Relaxed structures: Immm CsS(011) on P63/mmc YCuO2(10-10)

4 cells of CsS(011) on 3 of YCuO2(10-10), with [100] along [1-210]; the film is strained by +2.9% and −1.5% in the plane and −0.2% along its normal. The learned potential PET-MAD placed the film on the substrate, for up to three pairs of terminations. DFT then relaxed up to 6 Å on each side of the interface, with the rest of the substrate held and the rest of the film rigid, and the same atoms of each slab alone.

The interface (32 Cs, 36 Cu, 72 O, 32 S and 36 Y atoms), relaxed in r2SCAN+rVV10:
208
Lattice="10.5565 0 0 0 11.3472 0 0 0 53.76" pbc="T T F"
O 0.004 1.032 7.137
O 3.523 1.032 7.137
O 7.041 1.032 7.137
O 3.514 4.636 7.141
O 7.033 4.636 7.141
O 10.552 4.636 7.141
Cu 0.005 2.835 7.17
Cu 3.523 2.835 7.17
Cu 7.042 2.835 7.17
Y 1.762 0.182 8.064
Y 5.281 0.182 8.064
Y 8.8 0.182 8.064
Y 1.755 5.492 8.065
Y 5.274 5.492 8.065
Y 8.793 5.492 8.065
O 3.517 6.703 9.036
O 7.036 6.703 9.036
O 10.555 6.703 9.036
O 0.005 10.316 9.037
O 3.523 10.316 9.037
O 7.042 10.316 9.037
Cu 0.002 8.51 9.129
Cu 3.521 8.51 9.129
Cu 7.04 8.51 9.129
O 1.761 1.027 10.098
O 5.28 1.027 10.098
O 8.799 1.027 10.098
Cu 1.76 2.837 10.089
Cu 5.279 2.837 10.089
Cu 8.797 2.837 10.089
O 1.759 4.646 10.1
O 5.278 4.646 10.1
O 8.796 4.646 10.1
Y -0.001 5.713 11.084
Y 3.518 5.713 11.084
Y 7.037 5.713 11.084
Y 0.001 11.309 11.084
Y 3.52 11.309 11.084
Y 7.038 11.309 11.084
O 1.759 6.698 12.104
O 5.278 6.698 12.104
O 8.797 6.698 12.104
Cu 1.759 8.51 12.104
Cu 5.278 8.51 12.104
Cu 8.797 8.51 12.104
O 1.759 10.323 12.104
O 5.278 10.323 12.104
O 8.797 10.323 12.104
O 0 1.024 13.12
O 3.519 1.024 13.12
O 7.038 1.024 13.12
Cu 0 2.837 13.12
Cu 3.519 2.837 13.12
Cu 7.038 2.837 13.12
O 0 4.649 13.12
O 3.519 4.649 13.12
O 7.038 4.649 13.12
Y 1.759 0 14.135
Y 5.278 0 14.135
Y 8.797 0 14.135
Y 1.759 5.674 14.135
Y 5.278 5.674 14.135
Y 8.797 5.674 14.135
O 0 6.698 15.151
O 3.519 6.698 15.151
O 7.038 6.698 15.151
Cu 0 8.51 15.151
Cu 3.519 8.51 15.151
Cu 7.038 8.51 15.151
O 0 10.323 15.151
O 3.519 10.323 15.151
O 7.038 10.323 15.151
O 1.759 1.024 16.167
O 5.278 1.024 16.167
O 8.797 1.024 16.167
Cu 1.759 2.837 16.167
Cu 5.278 2.837 16.167
Cu 8.797 2.837 16.167
O 1.759 4.649 16.167
O 5.278 4.649 16.167
O 8.797 4.649 16.167
Y 0 0 17.183
Y 3.519 0 17.183
Y 7.038 0 17.183
Y 0 5.674 17.183
Y 3.519 5.674 17.183
Y 7.038 5.674 17.183
O 1.759 6.698 18.199
O 5.278 6.698 18.199
O 8.797 6.698 18.199
Cu 1.759 8.51 18.199
Cu 5.278 8.51 18.199
Cu 8.797 8.51 18.199
O 1.759 10.323 18.199
O 5.278 10.323 18.199
O 8.797 10.323 18.199
O 0.008 1.021 19.217
O 3.509 1.023 19.216
O 7.04 1.028 19.212
Cu 0.003 2.822 19.213
Cu 3.514 2.823 19.213
Cu 7.038 2.827 19.211
O 3.523 4.625 19.193
O 7.036 4.629 19.195
O 10.553 4.624 19.193
Y 5.272 0.045 20.234
Y 8.805 0.041 20.239
Y 1.76 5.608 20.208
Y 5.28 5.609 20.227
Y 8.792 5.609 20.221
Y 1.758 0.028 20.26
O 0.002 6.699 21.182
O 3.515 6.693 21.195
O 7.037 6.685 21.219
Cu 3.521 8.503 21.215
Cu 7.037 8.493 21.208
Cu 10.553 8.509 21.215
O 3.525 10.311 21.244
O 7.036 10.301 21.198
O 10.551 10.316 21.258
Cu 1.761 2.809 22.206
Cu 5.279 2.819 22.218
Cu 8.793 2.818 22.215
O 1.76 4.617 22.242
O 1.762 1.006 22.317
O 5.279 1.011 22.287
O 8.794 1.012 22.292
O 5.28 4.626 22.272
O 8.791 4.625 22.264
Y 0.009 5.842 23.196
Y 3.504 5.841 23.216
Y 7.034 11.139 23.221
Y 7.04 5.848 23.254
Y 3.533 11.148 23.29
Y 10.544 11.159 23.31
O 1.75 6.649 24.184
O 5.259 6.664 24.197
O 8.821 6.665 24.187
Cu 5.299 8.478 24.221
Cu 8.77 8.479 24.231
O 1.763 10.289 24.236
O 5.303 10.287 24.215
O 8.768 10.29 24.22
Cu 1.762 8.466 24.288
Cs 7.194 0.051 26.948
Cs 1.935 0.1 27.09
S 9.834 2.329 27.15
Cs 4.573 5.958 27.12
Cs 9.896 5.986 27.055
S 4.574 2.349 27.17
S 7.23 8.086 27.47
S 1.956 8.156 27.55
S 4.592 1.181 28.944
S 9.818 1.163 28.923
S 7.245 6.769 29.121
S 1.942 6.785 29.157
Cs 1.919 3.321 29.44
Cs 7.216 3.322 29.437
Cs 4.614 9.041 29.58
Cs 9.846 9.043 29.579
Cs 4.576 1.305 32.527
Cs 9.854 1.305 32.527
Cs 1.937 6.979 32.527
Cs 7.215 6.979 32.527
S 1.937 3.538 33.033
S 7.215 3.538 33.033
S 4.576 9.211 33.033
S 9.854 9.211 33.033
S 1.937 2.198 34.655
S 7.215 2.198 34.655
S 4.576 7.871 34.655
S 9.854 7.871 34.655
Cs 4.576 4.429 35.161
Cs 9.854 4.429 35.161
Cs 1.937 10.103 35.161
Cs 7.215 10.103 35.161
Cs 1.937 2.383 38.171
Cs 7.215 2.383 38.171
Cs 4.576 8.057 38.171
Cs 9.854 8.057 38.171
S 4.576 4.616 38.676
S 9.854 4.616 38.676
S 1.937 10.289 38.676
S 7.215 10.289 38.676
S 4.576 3.275 40.299
S 9.854 3.275 40.299
S 1.937 8.949 40.299
S 7.215 8.949 40.299
Cs 1.937 5.507 40.805
Cs 7.215 5.507 40.805
Cs 4.576 11.181 40.805
Cs 9.854 11.181 40.805
Cs 4.572 3.504 43.814
Cs 9.85 3.504 43.814
Cs 1.932 9.178 43.814
Cs 7.211 9.178 43.814
S 4.564 0.053 44.294
S 9.842 0.053 44.294
S 1.925 5.727 44.294
S 7.203 5.727 44.294
S 1.928 4.402 45.945
S 7.206 4.402 45.945
S 4.567 10.076 45.945
S 9.845 10.076 45.945
Cs 1.931 0.914 46.425
Cs 7.21 0.914 46.425
Cs 4.571 6.588 46.425
Cs 9.849 6.588 46.425

The strained slab of Immm CsS(011) alone (32 Cs and 32 S atoms), relaxed in r2SCAN+rVV10:
64
Lattice="10.5565 0 0 0 11.3472 0 0 0 33.6" pbc="T T F"
Cs 1.933 0.268 7.038
Cs 7.211 0.268 7.038
Cs 4.572 5.942 7.038
Cs 9.85 5.942 7.038
S 4.569 2.453 7.529
S 9.848 2.453 7.529
S 1.93 8.127 7.529
S 7.209 8.127 7.529
S 4.567 1.113 9.166
S 9.846 1.113 9.166
S 1.928 6.786 9.166
S 7.207 6.786 9.166
Cs 1.933 3.347 9.657
Cs 7.211 3.347 9.657
Cs 4.572 9.02 9.657
Cs 9.85 9.02 9.657
Cs 4.576 1.326 12.664
Cs 9.855 1.326 12.664
Cs 1.937 6.999 12.664
Cs 7.216 6.999 12.664
S 1.938 3.558 13.17
S 7.216 3.558 13.17
S 4.577 9.232 13.17
S 9.855 9.232 13.17
S 1.938 2.218 14.792
S 7.216 2.218 14.792
S 4.577 7.892 14.792
S 9.855 7.892 14.792
Cs 4.577 4.45 15.298
Cs 9.855 4.45 15.298
Cs 1.938 10.124 15.298
Cs 7.216 10.124 15.298
Cs 1.937 2.404 18.307
Cs 7.216 2.404 18.307
Cs 4.576 8.077 18.307
Cs 9.855 8.077 18.307
S 4.577 4.636 18.813
S 9.855 4.636 18.813
S 1.938 10.31 18.813
S 7.216 10.31 18.813
S 4.577 3.296 20.436
S 9.855 3.296 20.436
S 1.938 8.97 20.436
S 7.216 8.97 20.436
Cs 1.938 5.528 20.942
Cs 7.216 5.528 20.942
Cs 4.577 11.201 20.942
Cs 9.855 11.201 20.942
Cs 4.572 3.525 23.951
Cs 9.851 3.525 23.951
Cs 1.933 9.198 23.951
Cs 7.211 9.198 23.951
S 4.565 0.074 24.431
S 9.843 0.074 24.431
S 1.926 5.747 24.431
S 7.204 5.747 24.431
S 1.928 4.423 26.081
S 7.207 4.423 26.081
S 4.568 10.096 26.081
S 9.846 10.096 26.081
Cs 1.932 0.935 26.561
Cs 7.21 0.935 26.561
Cs 4.571 6.608 26.561
Cs 9.85 6.608 26.561
